Relaxed structures: Ga(010) on La2O3(0001) (A-type sesquioxide structure)

The metal film is strained to fit the substrate, and the learned potential PET-MAD placed it. DFT then relaxed the substrate's upper half and the film's two nearest planes, with the rest of the film rigid.

The strained film alone (48 Ga atoms), relaxed in r2SCAN+rVV10:
48
Lattice="0 6.8046 0 -11.786 0 0 0 0 32.6695" pbc="T T F"
Ga -3.215 1.35 17.204
Ga -6.341 4.377 17.321
Ga -3.46 3.93 17.656
Ga -5.413 0.121 17.902
Ga -0.749 0.45 17.976
Ga -9.823 0.76 18.759
Ga -8.653 3.609 18.778
Ga -1.536 4.97 19.211
Ga -4.858 2.328 19.435
Ga -7.631 5.9 19.436
Ga -1.966 2.4 19.455
Ga -11.205 2.744 19.547
Ga -10.656 5.282 19.508
Ga -7.335 1.619 19.588
Ga -4.99 4.921 19.671
Ga -3.206 0.075 20.011
Ga -10.526 1.952 21.928
Ga -4.633 1.952 21.928
Ga -8.08 2.53 21.928
Ga -2.187 2.53 21.928
Ga -7.579 5.354 21.928
Ga -1.686 5.354 21.928
Ga -11.027 5.932 21.928
Ga -5.134 5.932 21.928
Ga -9.053 0.25 23.353
Ga -3.16 0.25 23.353
Ga -6.607 0.829 23.353
Ga -0.714 0.829 23.353
Ga -6.106 3.653 23.353
Ga -0.213 3.653 23.353
Ga -9.554 4.231 23.353
Ga -3.661 4.231 23.353
Ga -6.106 0.25 25.71
Ga -0.213 0.25 25.71
Ga -9.554 0.829 25.71
Ga -3.661 0.829 25.71
Ga -9.053 3.653 25.71
Ga -3.16 3.653 25.71
Ga -6.607 4.231 25.71
Ga -0.714 4.231 25.71
Ga -7.579 1.952 27.134
Ga -1.686 1.952 27.134
Ga -11.027 2.53 27.134
Ga -5.134 2.53 27.134
Ga -10.526 5.354 27.134
Ga -4.633 5.354 27.134
Ga -8.08 5.932 27.134
Ga -2.187 5.932 27.134

The substrate's slab alone (24 La and 36 O atoms), relaxed in r2SCAN+rVV10:
60
Lattice="0 6.8046 0 -11.786 0 0 0 0 32.6695" pbc="T T F"
O -11.78 2.272 5.5
O -7.852 2.272 5.5
O -3.923 2.272 5.5
O -9.816 5.675 5.5
O -5.888 5.675 5.5
O -1.959 5.675 5.5
La -9.804 1.147 6.103
La -5.875 1.147 6.103
La -1.947 1.147 6.103
La -11.768 4.549 6.103
La -7.84 4.549 6.103
La -3.911 4.549 6.103
O -9.841 3.388 7.606
O -5.912 3.388 7.606
O -1.983 3.388 7.606
O -7.876 6.79 7.606
O -3.948 6.79 7.606
O -0.019 6.79 7.606
La -11.782 2.271 9.084
La -7.853 2.271 9.084
La -3.925 2.271 9.084
La -9.818 5.673 9.084
La -5.889 5.673 9.084
La -1.96 5.673 9.084
O -9.822 1.134 9.743
O -5.893 1.134 9.743
O -1.964 1.134 9.743
O -7.857 4.536 9.743
O -3.929 4.536 9.743
O 0 4.536 9.743
O -7.857 2.268 11.527
O -3.929 2.268 11.527
O 0 2.268 11.527
O -9.822 5.671 11.527
O -5.893 5.671 11.527
O -1.964 5.671 11.527
La -9.821 1.132 12.184
La -5.892 1.132 12.184
La -1.963 1.132 12.184
La -7.856 4.534 12.184
La -3.928 4.534 12.184
La 0.001 4.534 12.184
O -7.862 0.007 13.665
O -3.934 0.007 13.665
O -0.005 0.007 13.665
O -9.827 3.409 13.665
O -5.898 3.409 13.665
O -1.969 3.409 13.665
La -7.859 2.256 15.169
La -3.93 2.256 15.169
La -0.002 2.256 15.169
La -9.823 5.658 15.169
La -5.895 5.658 15.169
La -1.966 5.658 15.169
O -9.825 1.128 15.774
O -5.896 1.128 15.774
O -1.968 1.128 15.774
O -7.86 4.53 15.774
O -3.932 4.53 15.774
O -0.003 4.53 15.774

The strained film alone (48 Ga atoms), relaxed in r2SCAN+rVV10:
48
Lattice="0 6.8046 0 -11.786 0 0 0 0 32.6695" pbc="T T F"
Ga -9.679 0.206 17.608
Ga -3.786 0.206 17.608
Ga -6.732 3.608 17.608
Ga -0.839 3.608 17.608
Ga -9.187 2.9 17.661
Ga -3.294 2.9 17.661
Ga -6.241 6.303 17.661
Ga -0.348 6.303 17.661
Ga -7.733 1.185 19.241
Ga -1.84 1.185 19.241
Ga -11.167 1.91 19.231
Ga -5.274 1.91 19.231
Ga -10.679 4.588 19.241
Ga -4.787 4.588 19.241
Ga -8.221 5.313 19.231
Ga -2.328 5.313 19.231
Ga -10.659 1.273 21.633
Ga -4.766 1.273 21.633
Ga -8.214 1.852 21.633
Ga -2.321 1.852 21.633
Ga -7.713 4.676 21.633
Ga -1.82 4.676 21.633
Ga -11.16 5.254 21.633
Ga -5.267 5.254 21.633
Ga -6.74 0.151 23.058
Ga -0.848 0.151 23.058
Ga -6.239 2.975 23.058
Ga -0.347 2.975 23.058
Ga -9.687 3.553 23.058
Ga -3.794 3.553 23.058
Ga -9.186 6.377 23.058
Ga -3.293 6.377 23.058
Ga -9.687 0.151 25.415
Ga -3.794 0.151 25.415
Ga -9.186 2.975 25.415
Ga -3.293 2.975 25.415
Ga -6.74 3.553 25.415
Ga -0.848 3.553 25.415
Ga -6.239 6.377 25.415
Ga -0.347 6.377 25.415
Ga -7.713 1.273 26.839
Ga -1.82 1.273 26.839
Ga -11.16 1.852 26.839
Ga -5.267 1.852 26.839
Ga -10.659 4.676 26.839
Ga -4.766 4.676 26.839
Ga -8.214 5.254 26.839
Ga -2.321 5.254 26.839
